Relaxed surfaces of La2SeSiO4 (Pbcm)

Miller indices refer to the conventional cell with roughly a = 6.3 Å, b = 7.3 Å, c = 11.2 Å. A slab's termination, or an adsorbate's site, needn't be the most stable one. Unless it was free, the lattice is the bulk crystal's, which may come from another functional.

A (100) slab (16 La, 32 O, 8 Se and 8 Si atoms), relaxed in r2SCAN+rVV10:
64
Lattice="7.313 0 0 0 11.171 0 0 0 29.2628" pbc="T T F"
Se 1.716 2.793 8.261
Se 1.941 8.378 8.261
La 1.828 0 9.089
La 1.828 5.586 9.089
O 6.818 0.408 9.778
O 6.818 5.178 9.778
O 4.151 5.993 9.778
O 4.151 10.763 9.778
Si 5.485 0 10.602
Si 5.485 5.586 10.602
La 7.146 2.793 10.724
La 3.824 8.378 10.724
O 1.719 1.289 11.289
O 1.719 4.297 11.289
O 1.938 6.874 11.289
O 1.938 9.882 11.289
O 5.273 1.304 11.626
O 5.273 4.281 11.626
O 5.696 6.89 11.626
O 5.696 9.867 11.626
Si 1.828 0 12.283
La 3.381 2.793 12.342
Si 1.828 5.586 12.283
La 0.275 8.378 12.342
O 3.087 0.358 13.253
O 3.087 5.228 13.253
O 0.569 5.943 13.253
O 0.569 10.813 13.253
La 5.485 0 13.857
La 5.485 5.586 13.857
Se 0.714 2.793 14.103
Se 2.943 8.378 14.103
Se 4.37 2.793 15.159
Se 6.599 8.378 15.159
La 1.828 0 15.406
La 1.828 5.586 15.406
O 6.744 0.358 16.01
O 6.744 5.228 16.01
O 4.226 5.943 16.01
O 4.226 10.813 16.01
La 7.038 2.793 16.921
La 3.932 8.378 16.921
Si 5.485 0 16.979
Si 5.485 5.586 16.979
O 1.617 1.304 17.637
O 1.617 4.281 17.637
O 2.04 6.89 17.637
O 2.04 9.867 17.637
O 5.375 1.289 17.973
O 5.375 4.297 17.973
O 5.594 6.874 17.973
O 5.594 9.882 17.973
La 3.489 2.793 18.539
La 0.167 8.378 18.539
Si 1.828 0 18.661
Si 1.828 5.586 18.661
O 3.162 0.408 19.485
O 3.162 5.178 19.485
O 0.495 5.993 19.485
O 0.495 10.763 19.485
La 5.485 0 20.174
La 5.485 5.586 20.174
Se 5.372 2.793 21.002
Se 5.597 8.378 21.002

A (100) slab (24 La, 48 O, 12 Se and 12 Si atoms), relaxed in r2SCAN+rVV10 with the first 40 atoms held:
96
Lattice="7.313 0 0 0 11.171 0 0 0 35.5451" pbc="T T F"
La 5.485 0 13.968
La 5.485 5.586 13.968
Se 0.704 2.793 14.102
Se 2.952 8.378 14.102
Se 4.361 2.793 15.16
Se 6.609 8.378 15.16
La 1.828 0 15.295
La 1.828 5.586 15.295
O 6.741 0.365 16.108
O 6.741 5.221 16.108
O 4.228 5.95 16.108
O 4.228 10.806 16.108
La 7.037 2.793 16.996
La 3.932 8.378 16.996
Si 5.485 0 17.081
Si 5.485 5.586 17.081
O 1.695 1.294 17.466
O 1.695 4.292 17.466
O 1.961 6.879 17.466
O 1.961 9.877 17.466
O 5.352 1.294 18.08
O 5.352 4.292 18.08
O 5.618 6.879 18.08
O 5.618 9.877 18.08
Si 1.828 0 18.464
La 3.381 2.793 18.549
Si 1.828 5.586 18.464
La 0.276 8.378 18.549
O 3.085 0.365 19.437
O 3.085 5.221 19.437
O 0.572 5.95 19.437
O 0.572 10.806 19.437
La 5.485 0 20.25
La 5.485 5.586 20.25
Se 0.704 2.793 20.385
Se 2.952 8.378 20.385
Se 4.361 2.793 21.443
Se 6.609 8.378 21.443
La 1.828 0 21.577
La 1.828 5.586 21.577
Se 1.665 2.793 8.239
Se 1.992 8.378 8.239
La 1.828 0 9.075
La 1.828 5.586 9.075
O 6.822 0.39 9.822
O 6.822 5.195 9.822
O 4.147 5.976 9.822
O 4.147 10.781 9.822
Si 5.485 0 10.654
La 7.148 2.793 10.745
Si 5.485 5.586 10.654
La 3.822 8.378 10.745
O 1.74 1.297 11.267
O 1.74 4.289 11.267
O 1.916 6.882 11.267
O 1.916 9.874 11.267
O 5.291 1.309 11.672
O 5.291 4.277 11.672
O 5.679 6.894 11.672
O 5.679 9.862 11.672
Si 1.828 0 12.246
Si 1.828 5.586 12.246
La 3.407 2.793 12.33
La 0.25 8.378 12.33
O 3.095 0.34 13.22
O 3.095 5.246 13.22
O 0.561 5.925 13.22
O 0.561 10.831 13.22
O 6.752 0.34 22.325
O 6.752 5.246 22.325
O 4.218 5.925 22.325
O 4.218 10.831 22.325
La 7.063 2.793 23.215
La 3.906 8.378 23.215
Si 5.485 0 23.299
Si 5.485 5.586 23.299
O 1.634 1.309 23.873
O 1.634 4.277 23.873
O 2.022 6.894 23.873
O 2.022 9.862 23.873
O 5.397 1.297 24.278
O 5.397 4.289 24.278
O 5.573 6.882 24.278
O 5.573 9.874 24.278
La 3.491 2.793 24.8
La 0.165 8.378 24.8
Si 1.828 0 24.892
Si 1.828 5.586 24.892
O 3.166 0.39 25.723
O 3.166 5.195 25.723
O 0.491 5.976 25.723
O 0.491 10.781 25.723
La 5.485 0 26.47
La 5.485 5.586 26.47
Se 5.321 2.793 27.306
Se 5.648 8.378 27.306
